Relaxed crystal structures

MgZrN2 (R-3m), relaxed in r2SCAN+rVV10:
{"group": "R-3m", "cell": {"a": 3.208, "c": 15.345}, "sites": [["Mg", "3a", 0, 0, 0], ["Zr", "3b", 0, 0, 0.5], ["N", "6c", 0, 0, 0.2463]]}
